Relaxed crystal structures

ScIn2Cl5 (C2/c), relaxed in r2SCAN+rVV10:
{"group": "C2/c", "cell": {"a": 16.277, "b": 6.584, "c": 9.371, "beta": 122.09}, "sites": [["Sc", "4a", 0, 0, 0], ["In", "8f", 0.181, 0.5459, 0.5002], ["Cl", "4e", 0, 0.8444, 0.25], ["Cl", "8f", 0.0715, 0.3153, 0.1551], ["Cl", "8f", 0.1653, 0.1387, 0.6138]]}

ScIn3O6 (R3), relaxed in r2SCAN+rVV10:
{"group": "R3", "cell": {"a": 5.451, "c": 14.453}, "sites": [["In", "3a", 0, 0, 0], ["In", "3a", 0, 0, 0.2142], ["In", "3a", 0, 0, 0.4992], ["Sc", "3a", 0, 0, 0.7128], ["O", "9b", -0.0038, 0.7048, 0.6093], ["O", "9b", -0.0113, 0.2962, 0.1077]]}

ScIn2Cl5 (Pnma), relaxed in r2SCAN+rVV10:
{"group": "Pnma", "cell": {"a": 8.884, "b": 6.958, "c": 14.135}, "sites": [["Sc", "4c", 0.1906, 0.25, 0.0607], ["In", "4c", 0.9765, 0.25, 0.7974], ["In", "4c", 0.6606, 0.25, 0.0885], ["Cl", "4a", 0, 0, 0], ["Cl", "4c", 0.2813, 0.25, 0.8928], ["Cl", "4c", 0.0429, 0.25, 0.2058], ["Cl", "8d", 0.3602, 0.997, 0.1072]]}
